Relaxed structures from a DFT study of these cases:
- a regular Si-Si bond with added F near the interface of SiO2 on Si(001) (model 3)
- a regular Si-Si bond near the interface of SiO2 on Si(001) (model 3)

They can include metastable forms and reference structures, such as a clean host or a free molecule. Learned potentials proposed many of the starting structures, and made any amorphous part.

A periodic cell (FH6O69Si133, charge -1), relaxed in r2SCAN:
209
Lattice="10.8886 0 0 0 10.8886 0 0.5359 0.1607 30.0152" pbc="T T T"
O 2.811 8.199 0.13
O 8.319 2.709 0.227
Si 4.404 4.11 0.633
Si 1.66 7.105 0.596
Si 3.933 9.318 0.614
Si 1.294 1.29 0.706
Si 9.146 9.103 0.738
Si 7.251 1.567 0.768
Si 9.431 3.781 0.819
Si 7.459 7.383 0.756
Si 2.824 5.416 1.839
Si 5.582 8.215 1.924
Si 2.839 0.04 1.96
Si 8.325 5.523 1.96
Si 0.095 8.208 1.959
Si 5.682 2.776 2.055
Si 8.306 10.851 2.088
Si 0.048 2.626 2.154
Si 4.237 6.768 3.249
Si 4.233 1.39 3.327
Si 1.492 4.088 3.308
Si 1.46 9.571 3.332
Si 6.988 4.17 3.401
Si 9.718 6.793 3.37
Si 6.841 9.57 3.394
Si 9.634 1.286 3.506
Si 2.867 8.159 4.613
Si 2.861 2.747 4.688
Si 0.163 5.425 4.723
Si 5.568 5.482 4.726
Si 8.271 8.168 4.676
Si 5.542 0.045 4.76
Si 8.303 2.752 4.766
Si 0.149 10.863 4.793
Si 1.536 6.811 6.024
Si 1.511 1.377 6.08
Si 6.923 1.399 6.112
Si 4.216 4.103 6.077
Si 9.674 4.102 6.116
Si 6.954 6.816 6.096
Si 4.175 9.526 6.052
Si 9.627 9.508 6.07
Si 0.148 8.159 7.345
Si 0.137 2.712 7.447
Si 2.857 5.46 7.447
Si 5.554 8.183 7.418
Si 2.851 10.898 7.438
Si 5.58 2.766 7.462
Si 8.367 5.514 7.487
Si 8.288 10.892 7.452
Si 4.211 1.386 8.778
Si 9.652 1.366 8.828
Si 1.514 4.048 8.799
Si 6.971 4.124 8.797
Si 4.226 6.821 8.821
Si 1.476 9.527 8.77
Si 6.875 9.558 8.8
Si 9.78 6.897 8.9
F 10.89 8.01 10.023
Si 8.204 8.164 10.13
Si 2.877 2.716 10.173
Si 8.276 2.729 10.186
Si 11.035 5.341 10.169
Si 5.59 5.443 10.172
Si 2.844 8.177 10.171
Si 5.533 10.939 10.157
Si 11.006 10.878 10.173
Si 1.503 1.351 11.516
Si 6.872 1.395 11.547
Si 4.241 4.083 11.543
Si 1.502 6.738 11.526
Si 6.926 6.808 11.546
Si 9.586 9.495 11.5
Si 4.186 9.579 11.52
Si 9.668 4.053 11.56
Si 10.948 8.076 12.838
Si 5.563 8.221 12.835
Si 8.206 10.853 12.825
Si 11.054 2.693 12.885
Si 2.915 5.446 12.91
Si 8.321 5.454 12.918
Si 2.838 10.915 12.946
Si 5.562 2.771 12.986
Si 9.586 1.31 14.095
Si 1.416 9.424 14.135
Si 1.562 4.05 14.241
Si 4.273 6.888 14.227
Si 6.97 4.159 14.348
Si 9.66 6.789 14.344
Si 6.877 9.53 14.266
Si 4.194 1.407 14.38
Si 10.878 10.743 15.398
Si 2.803 8.175 15.536
Si 8.376 2.682 15.555
Si 11.098 5.386 15.605
Si 8.258 8.196 15.65
Si 5.763 5.756 15.662
Si 5.571 10.904 15.688
Si 3.043 2.969 15.766
O 1.066 0.874 16.108
Si 10.113 3.644 16.807
Si 7.261 1.149 16.938
Si 4.213 4.627 16.873
Si 1.786 6.56 16.903
Si 3.993 9.632 16.902
Si 9.398 9.755 16.919
Si 0.825 2.001 17.243
O 2.342 2.593 17.267
Si 6.908 7.131 17.259
O 3.01 5.606 17.445
O 8.342 10.906 17.457
H 3.092 10.553 17.653
O 6.743 1.986 18.249
O 5.002 4.003 18.16
H 9.731 4.014 18.184
O 1.071 7.204 18.223
O 9.982 8.994 18.261
Si 5.374 8.531 18.383
O 11.202 1.199 18.559
Si 6.302 3.402 18.892
O 7.548 4.451 18.919
O 9.553 6.429 18.964
Si 10.61 7.669 18.962
Si 7.973 6.021 19.126
O 5.993 9.805 19.253
O 4.763 7.512 19.535
Si 10.913 1.214 20.139
O 5.839 3.125 20.404
O 9.321 1.149 20.499
O 11.032 8.103 20.468
O 0.654 2.579 20.701
O 7.704 6.319 20.722
Si 5.651 10.387 20.729
O 4.668 0.779 20.767
O 0.694 10.754 20.759
O 3.249 2.937 21.031
Si 4.554 7.659 21.137
Si 4.718 2.329 21.241
O 1.587 4.946 21.403
Si 10.931 9.416 21.404
O 7.033 10.871 21.391
O 3.028 7.254 21.488
O 4.911 9.192 21.55
Si 8.593 0.233 21.632
Si 1.775 3.327 21.579
O 9.352 9.693 21.669
O 5.504 6.671 21.987
Si 7.002 6.102 22.168
Si 2.327 6.057 22.316
O 6.983 4.544 22.637
O 5.213 2.503 22.779
O 0.793 9.15 22.803
O 8.753 0.965 23.057
O 1.517 2.823 23.09
O 3.475 5.234 23.109
O 1.34 6.669 23.434
O 7.706 6.956 23.355
Si 6.206 3.488 23.602
H 1.977 3.238 23.827
Si 0.665 8.037 23.963
O 10.017 7.722 24.256
Si 8.097 1.201 24.506
O 7.214 2.558 24.455
Si 3.922 5.114 24.647
O 5.339 4.352 24.664
Si 8.575 7.202 24.697
O 7.191 10.793 24.914
O 2.745 4.206 25.308
O 4.049 6.571 25.321
O 1.355 8.576 25.303
O 9.325 1.422 25.533
O 8.709 5.795 25.505
O 7.954 8.353 25.664
O 5.439 8.824 25.718
H 2.825 10.568 25.826
Si 6.887 9.548 25.919
O 0.762 2.686 26.16
Si 4.548 7.653 26.421
Si 2.145 9.419 26.433
Si 10.162 2.229 26.649
Si 2.041 3.563 26.614
O 9.357 3.603 26.979
Si 8.973 5.182 26.983
O 3.254 8.391 27.059
O 3.132 2.61 27.324
O 5.302 4.146 27.411
O 6.938 10.175 27.417
O 5.41 6.825 27.523
O 1.101 9.963 27.543
O 1.643 4.78 27.587
O 5.386 1.439 27.721
O 10.197 6.029 27.658
O 7.613 5.358 27.829
O 10.361 1.189 27.881
Si 4.582 2.812 28.008
Si 6.029 5.437 28.1
Si 6.156 0.224 28.486
Si 0.58 5.531 28.546
Si 11.031 10.763 28.575
O 9.921 9.738 29.169
O 1.375 6.732 29.275
H 7.713 7.311 29.335
O 5.093 10.185 29.279
O 7.213 0.924 29.476
O 4.428 3.104 29.592
O 10.893 4.451 29.587
H 2.346 2.384 29.716
O 5.767 5.351 29.7
O 0.972 0.329 29.878

A periodic cell (FH6O69Si133, charge +1), relaxed in r2SCAN:
209
Lattice="10.8886 0 0 0 10.8886 0 0.5359 0.1607 30.0152" pbc="T T T"
O 2.836 8.173 0.141
O 8.34 2.687 0.233
Si 4.417 4.087 0.603
Si 1.68 7.081 0.582
Si 3.954 9.299 0.603
Si 1.305 1.261 0.686
Si 7.266 1.544 0.747
Si 7.482 7.348 0.73
Si 9.162 9.067 0.705
Si 9.458 3.753 0.812
Si 2.845 5.39 1.821
Si 2.851 0.018 1.95
Si 8.345 5.496 1.946
Si 0.113 8.188 1.943
Si 5.613 8.189 1.903
Si 5.692 2.754 2.033
Si 8.318 10.809 2.054
Si 0.071 2.592 2.151
Si 4.27 6.74 3.216
Si 4.248 1.368 3.311
Si 1.519 4.06 3.288
Si 1.477 9.548 3.324
Si 7.004 4.143 3.376
Si 9.738 6.77 3.35
Si 6.862 9.545 3.385
Si 9.655 1.215 3.47
Si 2.917 8.142 4.573
Si 2.878 2.72 4.675
Si 8.307 2.675 4.697
Si 0.194 5.406 4.694
Si 5.587 5.458 4.706
Si 8.303 8.148 4.665
Si 5.555 10.911 4.748
Si 0.158 10.818 4.804
Si 9.722 3.986 6.007
Si 1.614 6.779 5.973
Si 4.202 9.497 6.049
Si 1.523 1.349 6.07
Si 6.939 1.368 6.099
Si 4.24 4.078 6.055
Si 6.965 6.816 6.072
Si 9.639 9.462 6.105
Si 8.318 5.319 7.317
Si 0.26 8.126 7.322
Si 0.158 2.686 7.445
Si 5.584 2.74 7.444
Si 2.897 5.443 7.426
Si 5.577 8.172 7.447
Si 2.852 10.868 7.428
Si 8.302 10.883 7.466
Si 9.977 6.478 8.471
Si 4.16 1.416 8.769
Si 9.652 1.367 8.829
Si 1.528 4.064 8.778
Si 6.958 4.092 8.813
Si 4.218 6.823 8.821
Si 1.479 9.514 8.8
Si 6.784 9.677 8.825
F 8.864 7.595 9.245
Si 5.455 0.136 10.196
Si 2.859 2.745 10.184
Si 8.284 2.732 10.198
Si 0.186 5.376 10.186
Si 5.593 5.469 10.17
Si 2.844 8.193 10.179
Si 11.008 10.883 10.173
Si 7.956 8.487 10.443
Si 1.492 1.37 11.531
Si 1.492 6.803 11.525
Si 4.151 9.615 11.55
Si 6.852 1.438 11.572
Si 4.235 4.115 11.552
Si 9.645 4.1 11.559
Si 6.867 6.817 11.634
Si 9.625 9.591 11.595
Si 11.033 2.73 12.882
Si 2.886 5.476 12.91
Si 10.935 8.093 12.858
Si 5.507 8.262 12.89
Si 8.173 10.913 12.885
Si 5.545 2.808 13.016
Si 8.311 5.477 12.956
Si 2.816 10.948 12.977
Si 9.569 1.372 14.128
Si 1.545 4.075 14.246
Si 1.397 9.455 14.154
Si 4.224 6.915 14.261
Si 6.861 9.55 14.303
Si 4.184 1.431 14.403
Si 6.947 4.19 14.382
Si 9.646 6.811 14.371
Si 10.855 10.78 15.413
Si 8.353 2.722 15.597
Si 11.088 5.403 15.621
Si 2.77 8.207 15.569
Si 5.74 5.792 15.68
Si 8.247 8.219 15.676
Si 5.552 10.928 15.716
Si 3.031 2.996 15.779
O 1.056 0.915 16.089
Si 10.104 3.669 16.837
Si 4.199 4.65 16.896
Si 1.766 6.582 16.93
Si 3.972 9.658 16.931
Si 9.39 9.784 16.946
Si 7.239 1.171 16.969
Si 0.813 2.014 17.26
O 2.326 2.621 17.267
Si 6.894 7.153 17.28
O 2.995 5.629 17.45
O 8.324 10.927 17.464
H 3.066 10.594 17.653
O 4.993 4.018 18.163
H 9.736 4.058 18.21
O 1.05 7.22 18.239
O 6.719 2.002 18.269
O 9.979 9.015 18.266
Si 5.361 8.555 18.411
O 11.184 1.187 18.548
Si 6.286 3.422 18.919
O 7.536 4.465 18.905
O 9.533 6.455 18.957
Si 10.594 7.69 18.99
Si 7.962 6.029 19.148
O 5.979 9.835 19.252
O 4.766 7.52 19.543
Si 10.91 1.221 20.143
O 5.822 3.155 20.423
O 9.32 1.159 20.499
O 11.017 8.121 20.485
O 0.658 2.599 20.658
O 7.696 6.319 20.732
Si 5.647 10.407 20.743
O 4.668 0.8 20.77
O 0.697 10.766 20.759
O 3.24 2.949 21.039
Si 4.553 7.668 21.154
Si 4.706 2.344 21.263
O 1.579 4.962 21.391
Si 10.935 9.437 21.429
O 7.037 10.88 21.387
O 3.026 7.261 21.484
O 4.91 9.204 21.549
Si 8.593 0.252 21.645
Si 1.76 3.343 21.57
O 9.358 9.716 21.693
O 5.505 6.681 21.997
Si 6.998 6.101 22.189
Si 2.324 6.063 22.315
O 6.98 4.542 22.646
O 5.209 2.506 22.795
O 0.811 9.164 22.814
O 8.743 0.996 23.061
O 1.472 2.829 23.07
O 3.472 5.233 23.101
O 1.344 6.676 23.435
O 7.712 6.953 23.365
Si 6.204 3.491 23.62
H 1.934 3.228 23.816
Si 0.674 8.044 23.97
O 10.024 7.734 24.249
Si 8.088 1.203 24.515
O 7.204 2.56 24.482
Si 3.912 5.111 24.641
O 5.337 4.365 24.671
Si 8.591 7.2 24.7
O 7.19 10.784 24.907
O 2.742 4.188 25.295
O 4.025 6.565 25.324
O 1.36 8.572 25.315
O 9.313 1.408 25.55
O 8.739 5.793 25.508
O 7.965 8.343 25.672
O 5.447 8.806 25.703
H 2.838 10.571 25.815
Si 6.892 9.534 25.906
O 0.763 2.663 26.15
Si 4.548 7.646 26.412
Si 2.164 9.423 26.428
Si 10.164 2.217 26.649
Si 2.04 3.543 26.597
O 9.372 3.595 26.994
Si 8.982 5.172 26.983
O 3.271 8.4 27.067
O 3.128 2.593 27.319
O 5.302 4.13 27.406
O 6.94 10.155 27.411
O 5.408 6.813 27.518
O 1.643 4.759 27.576
O 1.132 9.97 27.553
O 5.388 1.424 27.713
O 10.192 6.015 27.692
O 7.614 5.345 27.821
O 10.37 1.186 27.893
Si 4.58 2.794 27.989
Si 6.031 5.425 28.079
Si 6.164 0.211 28.466
Si 0.593 5.51 28.539
Si 11.04 10.753 28.565
O 9.934 9.71 29.15
O 1.395 6.709 29.274
H 7.727 7.265 29.316
O 5.106 10.18 29.285
O 7.222 0.909 29.464
O 4.43 3.079 29.583
O 10.937 4.432 29.608
H 2.355 2.345 29.689
O 5.776 5.336 29.69
O 0.95 0.3 29.904

A periodic cell (FH6O69Si133, net moment 1 μB), relaxed in r2SCAN:
209
Lattice="10.8886 0 0 0 10.8886 0 0.5359 0.1607 30.0152" pbc="T T T"
O 2.813 8.194 0.134
O 8.325 2.7 0.229
Si 4.404 4.109 0.618
Si 1.66 7.102 0.587
Si 3.937 9.314 0.601
Si 1.29 1.282 0.693
Si 7.457 7.376 0.744
Si 9.143 9.1 0.722
Si 7.252 1.562 0.755
Si 9.439 3.774 0.808
Si 2.825 5.412 1.841
Si 2.84 0.038 1.95
Si 8.326 5.518 1.949
Si 5.582 8.208 1.922
Si 5.679 2.773 2.048
Si 0.093 8.211 1.955
Si 8.306 10.843 2.084
Si 0.055 2.62 2.155
Si 4.231 6.767 3.245
Si 4.232 1.384 3.315
Si 1.494 4.084 3.307
Si 1.468 9.57 3.32
Si 6.99 4.168 3.383
Si 9.721 6.785 3.354
Si 6.84 9.567 3.387
Si 9.634 1.276 3.494
Si 2.857 8.15 4.627
Si 2.859 2.735 4.693
Si 0.175 5.436 4.727
Si 5.566 5.476 4.721
Si 8.283 8.165 4.666
Si 5.543 0.05 4.759
Si 8.288 2.736 4.755
Si 0.152 10.848 4.791
Si 4.179 9.521 6.04
Si 1.501 1.371 6.086
Si 6.933 1.381 6.113
Si 4.218 4.095 6.07
Si 9.686 4.079 6.077
Si 1.526 6.816 6.058
Si 6.939 6.831 6.078
Si 9.637 9.493 6.06
Si 8.304 5.432 7.431
Si 2.869 5.457 7.449
Si 0.132 8.149 7.438
Si 5.544 8.187 7.437
Si 2.855 10.884 7.444
Si 0.143 2.733 7.467
Si 5.572 2.747 7.455
Si 8.31 10.875 7.478
Si 4.199 1.387 8.782
Si 9.655 1.399 8.83
Si 1.519 4.082 8.805
Si 6.939 4.1 8.811
Si 4.223 6.813 8.823
Si 9.673 6.758 8.793
Si 1.501 9.524 8.799
F 9.604 9.536 8.78
Si 6.868 9.553 8.81
Si 8.309 8.178 10.114
Si 2.871 2.728 10.19
Si 8.291 2.752 10.206
Si 11.028 5.41 10.168
Si 5.603 5.464 10.195
Si 2.855 8.186 10.187
Si 5.525 10.936 10.169
Si 11.009 10.871 10.184
Si 1.512 1.348 11.524
Si 6.88 1.397 11.546
Si 4.248 4.093 11.542
Si 1.496 6.777 11.519
Si 6.98 6.829 11.533
Si 9.624 9.495 11.541
Si 4.188 9.589 11.546
Si 9.678 4.091 11.568
Si 5.586 8.219 12.834
Si 8.21 10.847 12.842
Si 11.065 2.706 12.884
Si 2.905 5.455 12.904
Si 8.319 5.46 12.941
Si 10.96 8.084 12.864
Si 5.568 2.775 12.998
Si 2.847 10.932 12.971
Si 9.593 1.32 14.091
Si 1.434 9.434 14.148
Si 1.561 4.061 14.246
Si 4.277 6.897 14.219
Si 6.881 9.528 14.279
Si 4.207 1.413 14.395
Si 6.973 4.159 14.361
Si 9.665 6.787 14.357
Si 10.883 10.752 15.402
Si 2.815 8.178 15.546
Si 8.38 2.68 15.565
Si 11.103 5.389 15.623
Si 5.764 5.762 15.665
Si 8.268 8.201 15.662
Si 5.579 10.908 15.703
Si 3.051 2.979 15.774
O 1.072 0.891 16.094
Si 10.116 3.645 16.817
Si 4.22 4.635 16.886
Si 1.793 6.566 16.918
Si 3.998 9.637 16.912
Si 9.409 9.763 16.933
Si 7.267 1.151 16.953
Si 0.83 2.002 17.249
O 2.344 2.603 17.266
Si 6.913 7.135 17.265
O 3.017 5.612 17.452
O 8.349 10.909 17.466
H 3.088 10.56 17.647
O 5.014 4.006 18.161
H 9.731 4.013 18.192
O 1.079 7.212 18.232
O 6.749 1.99 18.256
O 9.996 9 18.264
Si 5.381 8.539 18.395
O 11.206 1.186 18.551
Si 6.31 3.406 18.904
O 7.556 4.454 18.917
O 9.557 6.436 18.96
Si 10.617 7.675 18.975
Si 7.98 6.023 19.133
O 5.997 9.815 19.254
O 4.771 7.514 19.537
Si 10.919 1.215 20.137
O 5.843 3.131 20.411
O 9.328 1.153 20.494
O 11.034 8.107 20.478
O 0.663 2.587 20.675
O 7.707 6.324 20.722
Si 5.655 10.395 20.734
O 4.672 0.786 20.768
O 0.702 10.758 20.76
O 3.252 2.945 21.027
Si 4.558 7.663 21.141
Si 4.718 2.334 21.247
O 1.588 4.953 21.395
Si 10.937 9.424 21.414
O 7.04 10.878 21.39
O 3.03 7.259 21.483
O 4.916 9.196 21.549
Si 8.599 0.243 21.633
Si 1.775 3.334 21.568
O 9.359 9.703 21.676
O 5.508 6.673 21.987
Si 7.005 6.104 22.171
Si 2.328 6.061 22.312
O 6.986 4.546 22.637
O 5.212 2.509 22.784
O 0.801 9.158 22.81
O 8.755 0.981 23.055
O 1.505 2.823 23.074
O 3.476 5.236 23.103
O 1.345 6.673 23.432
O 7.71 6.959 23.355
Si 6.208 3.494 23.604
H 1.965 3.233 23.814
Si 0.67 8.039 23.965
O 10.023 7.723 24.255
Si 8.095 1.206 24.503
O 7.213 2.563 24.461
Si 3.921 5.117 24.641
O 5.343 4.363 24.664
Si 8.581 7.205 24.695
O 7.19 10.794 24.904
O 2.749 4.203 25.301
O 4.04 6.573 25.32
O 1.356 8.574 25.309
O 9.319 1.42 25.538
O 8.712 5.799 25.506
O 7.958 8.355 25.662
O 5.441 8.824 25.709
H 2.823 10.576 25.825
Si 6.888 9.549 25.906
O 0.76 2.685 26.151
Si 4.547 7.657 26.413
Si 2.15 9.423 26.431
Si 10.161 2.23 26.644
Si 2.039 3.562 26.602
O 9.361 3.605 26.985
Si 8.971 5.183 26.981
O 3.261 8.4 27.062
O 3.124 2.61 27.323
O 5.297 4.146 27.41
O 6.939 10.177 27.407
O 5.409 6.827 27.519
O 1.639 4.78 27.577
O 1.109 9.964 27.551
O 5.381 1.44 27.722
O 10.189 6.03 27.67
O 7.61 5.355 27.83
O 10.365 1.195 27.883
Si 4.574 2.812 28
Si 6.026 5.439 28.089
Si 6.156 0.222 28.472
Si 0.58 5.528 28.536
Si 11.029 10.764 28.567
O 9.915 9.736 29.16
O 1.377 6.726 29.274
H 7.707 7.303 29.325
O 5.098 10.18 29.273
O 7.212 0.918 29.472
O 4.418 3.104 29.589
O 10.907 4.447 29.589
H 2.339 2.373 29.699
O 5.763 5.354 29.695
O 0.953 0.321 29.889

A periodic cell (FH6O69Si133, net moment 1 μB), relaxed in r2SCAN:
209
Lattice="10.8886 0 0 0 10.8886 0 0.5359 0.1607 30.0152" pbc="T T T"
O 2.81 8.192 0.137
O 8.321 2.7 0.231
Si 4.398 4.105 0.616
Si 1.656 7.1 0.588
Si 3.933 9.313 0.604
Si 1.286 1.28 0.69
Si 7.452 7.377 0.738
Si 9.138 9.097 0.718
Si 7.247 1.561 0.755
Si 9.436 3.773 0.81
Si 2.821 5.409 1.839
Si 2.832 0.036 1.95
Si 8.323 5.521 1.945
Si 5.582 8.207 1.921
Si 5.673 2.771 2.045
Si 0.086 8.208 1.953
Si 8.301 10.839 2.08
Si 0.052 2.616 2.154
Si 4.229 6.765 3.238
Si 4.223 1.384 3.312
Si 1.488 4.082 3.306
Si 1.455 9.569 3.319
Si 6.983 4.173 3.374
Si 9.714 6.786 3.359
Si 6.838 9.564 3.392
Si 9.632 1.267 3.49
Si 2.856 8.152 4.611
Si 2.853 2.734 4.692
Si 8.29 2.743 4.733
Si 0.169 5.432 4.726
Si 5.562 5.476 4.718
Si 8.28 8.167 4.679
Si 5.531 0.047 4.754
Si 0.14 10.84 4.801
Si 1.535 6.815 6.041
Si 4.165 9.521 6.037
Si 1.495 1.368 6.085
Si 6.914 1.409 6.084
Si 4.21 4.097 6.066
Si 9.683 4.066 6.074
Si 6.932 6.827 6.081
Si 9.627 9.493 6.091
Si 8.294 5.413 7.423
Si 2.863 5.456 7.446
Si 0.14 8.115 7.427
Si 5.526 8.184 7.431
Si 2.838 10.878 7.448
Si 8.253 10.906 7.443
Si 11.021 2.715 7.473
Si 5.56 2.752 7.454
Si 4.188 1.387 8.778
Si 9.645 1.363 8.831
Si 1.517 4.072 8.801
Si 6.933 4.094 8.814
Si 9.685 6.707 8.781
Si 4.217 6.81 8.825
Si 1.475 9.519 8.803
Si 6.828 9.569 8.795
F 9.496 9.38 8.911
Si 8.407 8.275 10.024
Si 5.51 0.056 10.172
Si 2.885 2.744 10.188
Si 8.29 2.739 10.203
Si 11.036 5.392 10.174
Si 5.625 5.487 10.201
Si 2.845 8.186 10.187
Si 11.022 10.882 10.222
Si 1.529 1.37 11.526
Si 6.877 1.396 11.549
Si 4.264 4.11 11.539
Si 1.494 6.774 11.522
Si 7.035 6.888 11.474
Si 4.184 9.587 11.545
Si 9.672 4.086 11.568
Si 9.637 9.51 11.594
Si 5.605 8.216 12.812
Si 11.065 2.711 12.889
Si 2.912 5.46 12.904
Si 8.313 5.481 12.918
Si 10.972 8.08 12.882
Si 8.205 10.859 12.862
Si 5.572 2.783 12.999
Si 2.851 10.935 12.972
Si 9.595 1.33 14.102
Si 1.566 4.067 14.246
Si 4.29 6.907 14.208
Si 1.444 9.438 14.155
Si 6.875 9.528 14.281
Si 4.21 1.419 14.394
Si 6.982 4.173 14.351
Si 9.663 6.783 14.358
Si 10.887 10.755 15.406
Si 2.831 8.183 15.546
Si 8.385 2.697 15.569
Si 11.107 5.393 15.624
Si 5.767 5.768 15.66
Si 8.269 8.204 15.662
Si 5.581 10.913 15.704
Si 3.054 2.983 15.775
O 1.075 0.895 16.098
Si 10.122 3.652 16.825
Si 7.271 1.159 16.95
Si 4.224 4.64 16.883
Si 1.799 6.572 16.913
Si 4.005 9.643 16.918
Si 9.41 9.766 16.932
Si 0.834 2.006 17.253
O 2.349 2.607 17.268
Si 6.916 7.136 17.264
O 3.021 5.616 17.45
O 8.353 10.916 17.461
H 3.09 10.56 17.654
O 5.02 4.014 18.158
H 9.744 4.024 18.201
O 1.082 7.221 18.225
O 6.75 1.994 18.255
O 9.995 9.004 18.266
Si 5.388 8.541 18.397
O 11.211 1.189 18.555
Si 6.314 3.41 18.902
O 7.562 4.456 18.916
O 9.562 6.44 18.959
Si 10.62 7.679 18.973
Si 7.985 6.024 19.133
O 6.009 9.814 19.258
O 4.774 7.516 19.537
Si 10.922 1.215 20.141
O 5.846 3.136 20.409
O 9.331 1.152 20.497
O 11.041 8.108 20.476
O 0.665 2.587 20.682
O 7.712 6.324 20.723
Si 5.66 10.396 20.735
O 4.679 0.789 20.762
O 0.705 10.758 20.763
O 3.256 2.946 21.021
Si 4.561 7.665 21.141
Si 4.722 2.337 21.243
O 1.591 4.953 21.396
Si 10.94 9.422 21.414
O 7.042 10.879 21.396
O 3.034 7.259 21.483
O 4.916 9.199 21.549
Si 8.602 0.24 21.635
Si 1.781 3.333 21.57
O 9.361 9.699 21.673
O 5.512 6.677 21.988
Si 7.008 6.105 22.171
Si 2.333 6.061 22.313
O 6.987 4.547 22.638
O 5.214 2.51 22.78
O 0.801 9.155 22.812
O 8.762 0.974 23.059
O 1.518 2.822 23.077
O 3.482 5.236 23.103
O 1.351 6.672 23.434
O 7.715 6.959 23.355
Si 6.209 3.493 23.604
H 1.976 3.235 23.816
Si 0.673 8.036 23.967
O 10.027 7.716 24.261
Si 8.096 1.203 24.503
O 7.215 2.56 24.457
Si 3.924 5.114 24.642
O 5.344 4.358 24.666
Si 8.583 7.202 24.697
O 7.19 10.792 24.906
O 2.748 4.203 25.3
O 4.042 6.569 25.322
O 1.36 8.573 25.31
O 9.318 1.416 25.541
O 8.709 5.796 25.509
O 7.961 8.354 25.664
O 5.443 8.819 25.709
H 2.825 10.575 25.828
Si 6.889 9.546 25.907
O 0.758 2.685 26.149
Si 4.549 7.653 26.415
Si 2.152 9.421 26.433
Si 10.161 2.228 26.645
Si 2.038 3.56 26.6
O 9.36 3.601 26.987
Si 8.97 5.179 26.983
O 3.264 8.398 27.064
O 3.123 2.606 27.319
O 5.296 4.143 27.41
O 6.936 10.172 27.409
O 5.41 6.824 27.521
O 1.639 4.777 27.578
O 1.11 9.96 27.553
O 5.379 1.436 27.722
O 10.188 6.026 27.671
O 7.61 5.35 27.834
O 10.368 1.193 27.883
Si 4.572 2.808 27.999
Si 6.025 5.435 28.091
Si 6.154 0.22 28.473
Si 0.58 5.524 28.537
Si 11.028 10.759 28.567
O 9.912 9.733 29.156
O 1.375 6.724 29.273
H 7.698 7.304 29.32
O 5.095 10.179 29.277
O 7.211 0.917 29.471
O 4.412 3.1 29.587
O 10.906 4.444 29.591
H 2.331 2.366 29.689
O 5.76 5.35 29.696
O 0.947 0.314 29.893
